Relaxed structures: AlOCl on WSeTe

In the stack, the two sheets are strained by up to about 3% to share a cell.

The stack (Al24Cl24O24Se13Te13W13), relaxed in r2SCAN+rVV10:
111
Lattice="12.4222 0 0 -6.1961 10.7666 0 0 0 26.1502" pbc="T T F"
Se 5.256 0.278 7.01
Se 8.602 1.105 7.01
Se -0.475 1.932 7.009
Se 2.871 2.76 7.011
Se 6.216 3.589 7.011
Se 9.561 4.416 7.009
Se 0.486 5.245 7.009
Se 3.832 6.073 7.01
Se 7.176 6.901 7.01
Se -1.9 7.731 7.009
Se 1.446 8.558 7.01
Se 4.791 9.386 7.01
Se -4.286 10.215 7.01
W 3.345 0.828 8.616
W 6.691 1.657 8.616
W 10.036 2.484 8.613
W 0.96 3.312 8.613
W 4.305 4.14 8.616
W 7.651 4.969 8.615
W -1.426 5.798 8.612
W 1.92 6.626 8.614
W 5.266 7.453 8.616
W -3.811 8.282 8.614
W -0.465 9.112 8.614
W 2.88 9.938 8.615
W -6.196 10.765 8.613
Te 5.256 0.278 10.464
Te 8.604 1.104 10.462
Te -0.475 1.93 10.456
Te 2.868 2.76 10.463
Te 6.218 3.589 10.466
Te 9.565 4.418 10.457
Te 0.482 5.246 10.457
Te 3.83 6.073 10.465
Te 7.178 6.901 10.463
Te -1.9 7.733 10.458
Te 1.444 8.559 10.462
Te 4.792 9.383 10.462
Te -4.286 10.214 10.461
Cl 7.31 8.694 14.15
Cl 2.642 0.621 14.15
Cl 7.297 1.515 14.151
Cl -0.463 2.416 14.158
Cl 4.198 3.312 14.151
Cl 8.853 4.206 14.156
Cl 1.097 5.104 14.157
Cl 5.753 6.002 14.151
Cl -2.01 6.894 14.154
Cl 2.652 7.796 14.152
Cl -0.454 9.588 14.15
Cl 4.206 10.491 14.152
Al 6.52 0.17 15.826
Al 11.181 1.068 15.829
Al 3.418 1.964 15.828
Al 8.076 2.862 15.827
Al 0.316 3.76 15.83
Al 4.975 4.655 15.828
Al -2.789 5.553 15.828
Al 1.872 6.451 15.828
Al 6.531 7.347 15.827
Al -1.232 8.245 15.827
Al 3.428 9.143 15.828
Al -4.334 10.039 15.828
O 0.31 0.17 16.264
O 4.969 1.067 16.265
O 9.629 1.965 16.265
O 1.867 2.862 16.265
O 6.526 3.759 16.266
O -1.237 4.656 16.265
O 3.423 5.553 16.265
O 8.082 6.451 16.265
O 0.32 7.348 16.265
O 4.98 8.245 16.264
O -2.783 9.142 16.265
O 1.876 10.039 16.265
O 2.639 0.618 17.045
O 7.299 1.516 17.043
O -0.464 2.413 17.046
O 4.196 3.31 17.045
O 8.856 4.207 17.044
O 1.093 5.105 17.046
O 5.752 6.002 17.045
O -2.01 6.899 17.044
O 2.649 7.797 17.045
O 7.309 8.694 17.044
O -0.454 9.591 17.043
O 4.206 10.488 17.045
Al 8.851 0.619 17.485
Al 1.087 1.516 17.485
Al 5.748 2.413 17.485
Al 10.407 3.311 17.485
Al 2.643 4.207 17.485
Al 7.304 5.104 17.486
Al -0.458 6.002 17.485
Al 4.2 6.899 17.485
Al -3.562 7.796 17.486
Al 1.098 8.694 17.485
Al 5.757 9.59 17.485
Al -2.005 10.488 17.486
Cl 0.311 0.17 19.156
Cl 4.971 1.067 19.156
Cl 9.63 1.965 19.156
Cl 1.867 2.862 19.156
Cl 6.527 3.759 19.156
Cl -1.236 4.657 19.156
Cl 3.424 5.553 19.156
Cl 8.084 6.45 19.156
Cl 0.321 7.348 19.156
Cl 4.98 8.245 19.156
Cl -2.782 9.142 19.156
Cl 1.878 10.04 19.156
